Relaxed structures: I4/mmm ZrAl3(001) on P213 FeSi(100)

5 cells of ZrAl3(001) on 4 of FeSi(100), with [120] along [010]; the film is strained by −1.5% and −1.5% in the plane and +1.0% along its normal. The learned potential PET-MAD placed the film on the substrate, for up to three pairs of terminations. DFT then relaxed up to 6 Å on each side of the interface, with the rest of the substrate held and the rest of the film rigid, and the same atoms of each slab alone.

The interface (60 Al, 88 Fe, 88 Si and 20 Zr atoms), relaxed in r2SCAN+rVV10:
256
Lattice="8.7973 0 0 0 8.7973 0 0 0 53.76" pbc="T T F"
Si 3.885 1.784 7.074
Si 8.283 1.784 7.074
Fe 1.69 2.608 7.108
Fe 6.089 2.608 7.108
Si 3.885 6.183 7.074
Si 8.283 6.183 7.074
Fe 1.69 7.007 7.108
Fe 6.089 7.007 7.108
Si 1.798 0.404 7.74
Si 6.197 0.404 7.74
Si 1.798 4.802 7.74
Si 6.197 4.802 7.74
Fe 3.938 3.939 7.95
Fe 8.337 3.939 7.95
Fe 3.938 8.338 7.95
Fe 8.337 8.338 7.95
Fe 0.479 1.694 9.181
Fe 4.878 1.694 9.181
Si 2.604 2.604 9.218
Si 7.003 2.604 9.218
Fe 0.479 6.093 9.181
Fe 4.878 6.093 9.181
Si 2.604 7.003 9.218
Si 7.003 7.003 9.218
Si 0.401 3.992 10.044
Si 4.8 3.992 10.044
Si 0.401 8.391 10.044
Si 4.8 8.391 10.044
Fe 2.691 0.493 10.136
Fe 7.09 0.493 10.136
Fe 2.691 4.891 10.136
Fe 7.09 4.891 10.136
Fe 1.706 2.692 11.335
Fe 6.105 2.692 11.335
Fe 1.706 7.09 11.335
Fe 6.105 7.09 11.335
Si 3.991 1.797 11.432
Si 8.39 1.797 11.432
Si 3.991 6.195 11.432
Si 8.39 6.195 11.432
Si 1.798 0.401 12.227
Si 6.197 0.401 12.227
Si 1.798 4.8 12.227
Si 6.197 4.8 12.227
Fe 3.902 3.902 12.323
Fe 8.301 3.902 12.323
Fe 3.902 8.301 12.323
Fe 8.301 8.301 12.323
Fe 0.497 1.703 13.529
Fe 4.895 1.703 13.529
Fe 0.497 6.101 13.529
Fe 4.895 6.101 13.529
Si 2.601 2.601 13.624
Si 6.999 2.601 13.624
Si 2.601 6.999 13.624
Si 6.999 6.999 13.624
Si 0.401 3.997 14.427
Si 4.8 3.997 14.427
Si 0.401 8.396 14.427
Si 4.8 8.396 14.427
Fe 2.696 0.497 14.522
Fe 7.095 0.497 14.522
Fe 2.696 4.895 14.522
Fe 7.095 4.895 14.522
Fe 1.703 2.696 15.728
Fe 6.101 2.696 15.728
Fe 1.703 7.095 15.728
Fe 6.101 7.095 15.728
Si 3.997 1.798 15.823
Si 8.396 1.798 15.823
Si 3.997 6.197 15.823
Si 8.396 6.197 15.823
Si 1.798 0.401 16.626
Si 6.197 0.401 16.626
Si 1.798 4.8 16.626
Si 6.197 4.8 16.626
Fe 3.902 3.902 16.721
Fe 8.301 3.902 16.721
Fe 3.902 8.301 16.721
Fe 8.301 8.301 16.721
Fe 0.497 1.703 17.928
Fe 4.895 1.703 17.928
Fe 0.497 6.101 17.928
Fe 4.895 6.101 17.928
Si 2.601 2.601 18.023
Si 6.999 2.601 18.023
Si 2.601 6.999 18.023
Si 6.999 6.999 18.023
Si 0.401 3.997 18.826
Si 4.8 3.997 18.826
Si 0.401 8.396 18.826
Si 4.8 8.396 18.826
Fe 2.696 0.497 18.921
Fe 7.095 0.497 18.921
Fe 2.696 4.895 18.921
Fe 7.095 4.895 18.921
Fe 1.703 2.696 20.127
Fe 6.101 2.696 20.127
Fe 1.703 7.095 20.127
Fe 6.101 7.095 20.127
Si 3.997 1.798 20.222
Si 8.396 1.798 20.222
Si 3.997 6.197 20.222
Si 8.396 6.197 20.222
Si 1.798 0.401 21.025
Si 6.197 0.401 21.025
Si 1.798 4.8 21.025
Si 6.197 4.8 21.025
Fe 3.902 3.902 21.12
Fe 8.301 3.902 21.12
Fe 3.902 8.301 21.12
Fe 8.301 8.301 21.12
Fe 0.497 1.703 22.326
Fe 4.895 1.703 22.326
Fe 0.497 6.101 22.326
Fe 4.895 6.101 22.326
Si 2.601 2.601 22.422
Si 6.999 2.601 22.422
Si 2.601 6.999 22.422
Si 6.999 6.999 22.422
Si 0.401 3.997 23.224
Si 4.8 3.997 23.224
Si 0.401 8.396 23.224
Si 4.8 8.396 23.224
Fe 2.696 0.497 23.319
Fe 7.095 0.497 23.319
Fe 2.696 4.895 23.319
Fe 7.095 4.895 23.319
Fe 1.703 2.696 24.525
Fe 6.101 2.696 24.525
Fe 1.703 7.095 24.525
Fe 6.101 7.095 24.525
Si 3.997 1.798 24.621
Si 8.396 1.798 24.621
Si 3.997 6.197 24.621
Si 8.396 6.197 24.621
Si 1.798 0.396 25.422
Si 6.202 0.405 25.426
Si 1.8 4.805 25.423
Si 6.194 4.796 25.424
Fe 3.907 3.902 25.512
Fe 8.299 3.899 25.51
Fe 3.905 8.296 25.505
Fe 8.305 8.3 25.512
Fe 0.503 1.694 26.715
Fe 4.896 1.703 26.724
Fe 0.492 6.105 26.731
Fe 4.905 6.099 26.714
Si 2.615 2.598 26.813
Si 6.998 2.608 26.835
Si 2.596 7.015 26.833
Si 7.012 7.003 26.812
Si 0.411 3.958 27.589
Si 4.786 3.989 27.648
Si 0.406 8.38 27.635
Si 4.811 8.375 27.591
Fe 2.703 0.486 27.67
Fe 7.117 0.503 27.701
Fe 2.697 4.918 27.665
Fe 7.106 4.897 27.692
Fe 1.74 2.623 28.91
Fe 6.079 2.663 28.944
Fe 6.129 7.063 28.908
Si 4.049 6.157 29.031
Fe 1.657 7.052 28.989
Si 8.442 1.738 29.063
Si 3.944 1.809 29.137
Si 8.325 6.228 29.116
Si 5.979 0.491 29.646
Si 1.586 4.849 29.598
Si 1.798 0.413 29.733
Fe 8.312 3.847 29.826
Si 6.159 4.838 29.761
Fe 3.925 8.281 29.836
Fe 3.785 4.042 29.999
Fe 8.133 8.457 30.16
Al 7.102 2.047 31.344
Al 2.879 6.253 31.361
Al 6.012 7.545 31.415
Al 1.757 3.392 31.552
Al 0.248 6.901 31.656
Al 4.404 2.591 31.776
Al 3.398 0.119 31.923
Al 0.696 0.919 31.854
Al 7.831 4.487 31.947
Al 5.105 5.046 31.955
Zr 7.813 8.739 33.836
Al 5.199 0.838 33.866
Zr 2.543 1.758 33.943
Al 8.721 2.623 33.864
Al 3.45 4.358 33.926
Zr 0.841 5.268 33.945
Al 6.968 6.096 33.914
Zr 4.352 7 33.917
Al 1.698 7.9 33.892
Zr 6.1 3.438 34.011
Al 0.8 0.826 35.993
Al 6.988 1.699 36
Al 4.327 2.593 36.028
Al 1.68 3.479 36.012
Al 7.855 4.365 36.025
Al 5.214 5.245 36.023
Al 2.575 6.135 35.999
Al 8.729 7.014 35.993
Al 6.096 7.883 35.986
Al 3.45 8.762 36.008
Zr 2.571 1.721 38.056
Zr 6.09 3.481 38.056
Zr 0.811 5.24 38.056
Zr 4.33 6.999 38.056
Zr 7.849 8.759 38.056
Al 5.209 0.841 38.151
Al 8.728 2.6 38.151
Al 3.45 4.36 38.151
Al 6.969 6.119 38.151
Al 1.69 7.879 38.151
Al 0.811 0.844 40.321
Al 6.969 1.723 40.322
Al 4.33 2.603 40.321
Al 1.69 3.482 40.322
Al 7.849 4.363 40.321
Al 5.209 5.242 40.322
Al 2.571 6.122 40.321
Al 8.728 7.001 40.322
Al 6.09 7.882 40.321
Al 3.45 8.76 40.322
Al 2.573 1.723 42.434
Al 6.092 3.482 42.434
Al 0.813 5.242 42.434
Al 4.332 7.001 42.434
Al 7.851 8.761 42.434
Zr 5.213 0.843 42.593
Zr 8.732 2.603 42.593
Zr 3.454 4.362 42.593
Zr 6.973 6.122 42.593
Zr 1.694 7.881 42.593
Al 0.811 0.846 44.626
Al 6.971 1.726 44.626
Al 4.33 2.605 44.626
Al 1.693 3.485 44.626
Al 7.849 4.364 44.626
Al 5.212 5.245 44.626
Al 2.571 6.124 44.626
Al 8.73 7.004 44.626
Al 6.09 7.883 44.626
Al 3.452 8.764 44.626
Zr 5.208 0.844 46.597
Zr 8.727 2.603 46.597
Zr 3.449 4.363 46.597
Zr 6.968 6.122 46.597
Zr 1.689 7.882 46.597
Al 2.568 1.727 46.744
Al 6.087 3.486 46.744
Al 0.808 5.246 46.744
Al 4.327 7.005 46.744
Al 7.846 8.765 46.744

The strained slab of I4/mmm ZrAl3(001) alone (60 Al and 20 Zr atoms), relaxed in r2SCAN+rVV10:
80
Lattice="8.7973 0 0 0 8.7973 0 0 0 28.8" pbc="T T F"
Al 0.87 0.827 6.923
Al 7.028 1.706 6.923
Al 4.388 2.586 6.923
Al 1.749 3.466 6.923
Al 7.907 4.346 6.923
Al 5.268 5.225 6.923
Al 2.629 6.105 6.923
Al 8.787 6.985 6.923
Al 6.148 7.865 6.923
Al 3.509 8.744 6.923
Al 5.269 0.827 9.027
Al 8.788 2.586 9.027
Al 3.51 4.346 9.027
Al 7.028 6.105 9.027
Al 1.75 7.865 9.027
Zr 2.63 1.707 9.102
Zr 6.149 3.466 9.102
Zr 0.87 5.226 9.102
Zr 4.389 6.985 9.102
Zr 7.908 8.745 9.102
Al 0.871 0.827 11.176
Al 7.029 1.707 11.176
Al 4.39 2.587 11.176
Al 1.75 3.466 11.176
Al 7.909 4.346 11.176
Al 5.269 5.226 11.176
Al 2.631 6.106 11.176
Al 8.788 6.985 11.176
Al 6.15 7.865 11.176
Al 3.51 8.745 11.176
Zr 2.632 1.708 13.221
Zr 6.151 3.467 13.221
Zr 0.873 5.227 13.221
Zr 4.392 6.986 13.221
Zr 7.911 8.745 13.221
Al 5.271 0.828 13.316
Al 8.789 2.587 13.316
Al 3.511 4.346 13.316
Al 7.03 6.106 13.316
Al 1.752 7.865 13.316
Al 0.873 0.83 15.485
Al 7.03 1.709 15.487
Al 4.392 2.59 15.485
Al 1.752 3.469 15.487
Al 7.911 4.349 15.485
Al 5.271 5.228 15.487
Al 2.632 6.109 15.485
Al 8.789 6.987 15.487
Al 6.151 7.868 15.485
Al 3.511 8.747 15.487
Al 2.634 1.709 17.598
Al 6.153 3.469 17.598
Al 0.875 5.228 17.598
Al 4.394 6.988 17.598
Al 7.912 8.747 17.598
Zr 5.274 0.83 17.757
Zr 8.793 2.589 17.757
Zr 3.515 4.349 17.757
Zr 7.034 6.108 17.757
Zr 1.756 7.868 17.757
Al 0.873 0.832 19.791
Al 7.032 1.712 19.791
Al 4.392 2.591 19.791
Al 1.754 3.472 19.791
Al 7.91 4.351 19.791
Al 5.273 5.231 19.791
Al 2.632 6.11 19.791
Al 8.792 6.99 19.791
Al 6.151 7.87 19.791
Al 3.513 8.75 19.791
Zr 5.269 0.83 21.761
Zr 8.788 2.59 21.761
Zr 3.51 4.349 21.761
Zr 7.029 6.109 21.761
Zr 1.751 7.868 21.761
Al 2.629 1.713 21.909
Al 6.148 3.473 21.909
Al 0.87 5.232 21.909
Al 4.388 6.992 21.909
Al 7.907 8.751 21.909

The interface (60 Al, 88 Fe, 88 Si and 20 Zr atoms), relaxed in r2SCAN+rVV10:
256
Lattice="8.7973 0 0 0 8.7973 0 0 0 53.76" pbc="T T F"
Si 3.885 1.784 6.962
Si 8.283 1.784 6.962
Fe 1.69 2.608 6.996
Fe 6.089 2.608 6.996
Si 3.885 6.183 6.962
Si 8.283 6.183 6.962
Fe 1.69 7.007 6.996
Fe 6.089 7.007 6.996
Si 1.798 0.404 7.628
Si 6.197 0.404 7.628
Si 1.798 4.802 7.628
Si 6.197 4.802 7.628
Fe 3.938 3.939 7.838
Fe 8.337 3.939 7.838
Fe 3.938 8.338 7.838
Fe 8.337 8.338 7.838
Fe 0.479 1.694 9.069
Fe 4.878 1.694 9.069
Si 2.604 2.604 9.106
Si 7.003 2.604 9.106
Fe 0.479 6.093 9.069
Fe 4.878 6.093 9.069
Si 2.604 7.003 9.106
Si 7.003 7.003 9.106
Si 0.401 3.992 9.932
Si 4.8 3.992 9.932
Si 0.401 8.391 9.932
Si 4.8 8.391 9.932
Fe 2.691 0.493 10.024
Fe 7.09 0.493 10.024
Fe 2.691 4.891 10.024
Fe 7.09 4.891 10.024
Fe 1.706 2.692 11.223
Fe 6.105 2.692 11.223
Fe 1.706 7.09 11.223
Fe 6.105 7.09 11.223
Si 3.991 1.797 11.32
Si 8.39 1.797 11.32
Si 3.991 6.195 11.32
Si 8.39 6.195 11.32
Si 1.798 0.401 12.115
Si 6.197 0.401 12.115
Si 1.798 4.8 12.115
Si 6.197 4.8 12.115
Fe 3.902 3.902 12.211
Fe 8.301 3.902 12.211
Fe 3.902 8.301 12.211
Fe 8.301 8.301 12.211
Fe 0.497 1.703 13.417
Fe 4.895 1.703 13.417
Fe 0.497 6.101 13.417
Fe 4.895 6.101 13.417
Si 2.601 2.601 13.512
Si 6.999 2.601 13.512
Si 2.601 6.999 13.512
Si 6.999 6.999 13.512
Si 0.401 3.997 14.315
Si 4.8 3.997 14.315
Si 0.401 8.396 14.315
Si 4.8 8.396 14.315
Fe 2.696 0.497 14.41
Fe 7.095 0.497 14.41
Fe 2.696 4.895 14.41
Fe 7.095 4.895 14.41
Fe 1.703 2.696 15.616
Fe 6.101 2.696 15.616
Fe 1.703 7.095 15.616
Fe 6.101 7.095 15.616
Si 3.997 1.798 15.711
Si 8.396 1.798 15.711
Si 3.997 6.197 15.711
Si 8.396 6.197 15.711
Si 1.798 0.401 16.514
Si 6.197 0.401 16.514
Si 1.798 4.8 16.514
Si 6.197 4.8 16.514
Fe 3.902 3.902 16.609
Fe 8.301 3.902 16.609
Fe 3.902 8.301 16.609
Fe 8.301 8.301 16.609
Fe 0.497 1.703 17.816
Fe 4.895 1.703 17.816
Fe 0.497 6.101 17.816
Fe 4.895 6.101 17.816
Si 2.601 2.601 17.911
Si 6.999 2.601 17.911
Si 2.601 6.999 17.911
Si 6.999 6.999 17.911
Si 0.401 3.997 18.713
Si 4.8 3.997 18.713
Si 0.401 8.396 18.713
Si 4.8 8.396 18.713
Fe 2.696 0.497 18.809
Fe 7.095 0.497 18.809
Fe 2.696 4.895 18.809
Fe 7.095 4.895 18.809
Fe 1.703 2.696 20.015
Fe 6.101 2.696 20.015
Fe 1.703 7.095 20.015
Fe 6.101 7.095 20.015
Si 3.997 1.798 20.11
Si 8.396 1.798 20.11
Si 3.997 6.197 20.11
Si 8.396 6.197 20.11
Si 1.798 0.401 20.913
Si 6.197 0.401 20.913
Si 1.798 4.8 20.913
Si 6.197 4.8 20.913
Fe 3.902 3.902 21.008
Fe 8.301 3.902 21.008
Fe 3.902 8.301 21.008
Fe 8.301 8.301 21.008
Fe 0.497 1.703 22.214
Fe 4.895 1.703 22.214
Fe 0.497 6.101 22.214
Fe 4.895 6.101 22.214
Si 2.601 2.601 22.309
Si 6.999 2.601 22.309
Si 2.601 6.999 22.309
Si 6.999 6.999 22.309
Si 0.401 3.997 23.112
Si 4.8 3.997 23.112
Si 0.401 8.396 23.112
Si 4.8 8.396 23.112
Fe 2.696 0.497 23.207
Fe 7.095 0.497 23.207
Fe 2.696 4.895 23.207
Fe 7.095 4.895 23.207
Fe 1.703 2.696 24.413
Fe 6.101 2.696 24.413
Fe 1.703 7.095 24.413
Fe 6.101 7.095 24.413
Si 3.997 1.798 24.509
Si 8.396 1.798 24.509
Si 3.997 6.197 24.509
Si 8.396 6.197 24.509
Si 1.794 0.399 25.31
Si 6.196 0.408 25.323
Si 1.809 4.809 25.307
Si 6.182 4.796 25.311
Fe 3.913 3.904 25.4
Fe 8.29 3.898 25.384
Fe 3.906 8.303 25.402
Fe 8.298 8.304 25.411
Fe 0.486 1.697 26.599
Fe 4.9 1.704 26.631
Fe 0.497 6.118 26.597
Fe 4.89 6.098 26.607
Si 2.609 2.606 26.671
Si 2.611 7.013 26.724
Si 6.982 7.008 26.692
Si 7.005 2.606 26.757
Si 0.426 3.993 27.425
Si 0.393 8.386 27.532
Si 4.791 8.373 27.53
Fe 2.7 0.506 27.555
Fe 7.093 0.5 27.627
Si 4.804 3.994 27.552
Fe 2.72 4.92 27.56
Fe 7.085 4.89 27.558
Fe 1.694 2.674 28.726
Si 8.345 6.239 28.841
Fe 6.086 7.029 28.802
Fe 1.717 7.064 28.846
Fe 6.092 2.671 28.891
Si 3.976 1.774 28.952
Si 8.366 1.769 29.087
Si 3.976 6.139 29.104
Si 1.721 0.517 29.542
Si 1.662 4.844 29.527
Fe 8.386 3.989 29.628
Si 6.031 0.389 29.671
Si 6.135 4.847 29.679
Fe 3.849 8.306 29.849
Fe 3.772 3.901 29.913
Fe 8.252 8.314 29.864
Al 1.837 2.784 31.23
Al 0.186 6.205 31.322
Zr 6.252 7.109 31.597
Zr 4.569 1.798 31.68
Al 7.277 0.882 31.841
Zr 7.908 3.604 31.841
Zr 2.83 5.49 31.865
Al 5.294 4.438 32.025
Zr 1.08 8.784 31.966
Al 3.7 8.048 32.173
Al 1.027 4.468 33.82
Al 5.487 0.075 33.917
Al 2.804 1.024 33.929
Al 0.152 1.845 33.888
Al 6.258 2.711 33.907
Al 3.621 3.585 33.919
Al 7.204 5.422 33.879
Al 8.042 7.976 33.925
Al 4.594 6.242 33.956
Al 1.89 7.086 33.98
Zr 8.073 3.609 35.916
Zr 1.033 0.094 35.968
Zr 4.558 1.849 35.989
Zr 2.783 5.354 35.971
Zr 6.321 7.117 36.013
Al 7.199 0.963 36.09
Al 1.911 2.728 36.1
Al 5.428 4.481 36.07
Al 0.153 6.245 36.109
Al 3.676 8.005 36.093
Al 5.433 0.085 38.239
Al 2.795 0.966 38.238
Al 0.155 1.845 38.239
Al 6.314 2.725 38.238
Al 3.674 3.604 38.239
Al 1.036 4.485 38.238
Al 7.193 5.364 38.239
Al 4.554 6.244 38.238
Al 1.914 7.123 38.239
Al 8.073 8.004 38.238
Al 1.034 0.087 40.409
Al 4.553 1.846 40.409
Al 8.072 3.605 40.409
Al 2.794 5.365 40.409
Al 6.313 7.124 40.409
Zr 7.193 0.966 40.503
Zr 1.915 2.726 40.503
Zr 5.434 4.485 40.503
Zr 0.155 6.245 40.503
Zr 3.674 8.004 40.503
Al 5.429 0.089 42.551
Al 2.791 0.966 42.551
Al 0.15 1.848 42.551
Al 6.31 2.726 42.551
Al 3.669 3.608 42.551
Al 1.031 4.485 42.551
Al 7.188 5.367 42.551
Al 4.55 6.245 42.551
Al 1.91 7.127 42.551
Al 8.069 8.004 42.551
Zr 7.189 0.965 44.611
Zr 1.911 2.725 44.611
Zr 5.43 4.484 44.611
Zr 0.151 6.244 44.611
Zr 3.67 8.003 44.611
Al 1.029 0.085 44.694
Al 4.548 1.845 44.694
Al 8.067 3.604 44.694
Al 2.788 5.364 44.694
Al 6.307 7.123 44.694
Al 5.429 0.085 46.831
Al 2.788 0.966 46.831
Al 0.151 1.844 46.831
Al 6.307 2.725 46.831
Al 3.67 3.603 46.831
Al 1.029 4.485 46.831
Al 7.189 5.363 46.831
Al 4.548 6.244 46.831
Al 1.91 7.122 46.831
Al 8.067 8.004 46.831

The strained slab of I4/mmm ZrAl3(001) alone (60 Al and 20 Zr atoms), relaxed in r2SCAN+rVV10:
80
Lattice="8.7973 0 0 0 8.7973 0 0 0 28.8" pbc="T T F"
Al 7.193 0.985 6.773
Al 1.915 2.744 6.773
Al 5.434 4.504 6.773
Al 0.155 6.263 6.773
Al 3.674 8.023 6.773
Zr 1.035 0.105 7.004
Zr 4.554 1.865 7.004
Zr 8.073 3.624 7.004
Zr 2.794 5.384 7.004
Zr 6.313 7.143 7.004
Al 5.434 0.105 8.978
Al 2.795 0.985 8.978
Al 0.155 1.865 8.978
Al 6.314 2.744 8.978
Al 3.674 3.624 8.978
Al 1.035 4.504 8.978
Al 7.193 5.384 8.978
Al 4.554 6.263 8.978
Al 1.915 7.143 8.978
Al 8.073 8.023 8.978
Zr 1.035 0.105 11.034
Zr 4.554 1.865 11.034
Zr 8.073 3.624 11.034
Zr 2.795 5.384 11.034
Zr 6.314 7.143 11.034
Al 7.193 0.985 11.15
Al 1.915 2.744 11.15
Al 5.434 4.504 11.15
Al 0.155 6.263 11.15
Al 3.674 8.023 11.15
Al 5.433 0.105 13.315
Al 2.795 0.985 13.314
Al 0.155 1.864 13.315
Al 6.314 2.745 13.314
Al 3.674 3.624 13.315
Al 1.036 4.504 13.314
Al 7.193 5.383 13.315
Al 4.554 6.264 13.314
Al 1.914 7.143 13.315
Al 8.073 8.023 13.314
Al 1.034 0.106 15.485
Al 4.553 1.865 15.485
Al 8.072 3.625 15.485
Al 2.794 5.384 15.485
Al 6.313 7.144 15.485
Zr 7.193 0.986 15.579
Zr 1.915 2.745 15.579
Zr 5.434 4.505 15.579
Zr 0.155 6.264 15.579
Zr 3.674 8.024 15.579
Al 5.429 0.108 17.627
Al 2.791 0.986 17.627
Al 0.15 1.868 17.627
Al 6.31 2.745 17.627
Al 3.669 3.627 17.627
Al 1.031 4.505 17.627
Al 7.188 5.387 17.627
Al 4.55 6.264 17.627
Al 1.91 7.146 17.627
Al 8.069 8.024 17.627
Zr 7.189 0.985 19.687
Zr 1.911 2.744 19.687
Zr 5.43 4.504 19.687
Zr 0.151 6.263 19.687
Zr 3.67 8.023 19.687
Al 1.029 0.105 19.77
Al 4.548 1.864 19.77
Al 8.067 3.624 19.77
Al 2.788 5.383 19.77
Al 6.307 7.143 19.77
Al 5.429 0.104 21.907
Al 2.788 0.986 21.907
Al 0.151 1.864 21.907
Al 6.307 2.745 21.907
Al 3.67 3.623 21.907
Al 1.029 4.505 21.907
Al 7.189 5.383 21.907
Al 4.548 6.264 21.907
Al 1.91 7.142 21.907
Al 8.067 8.023 21.907
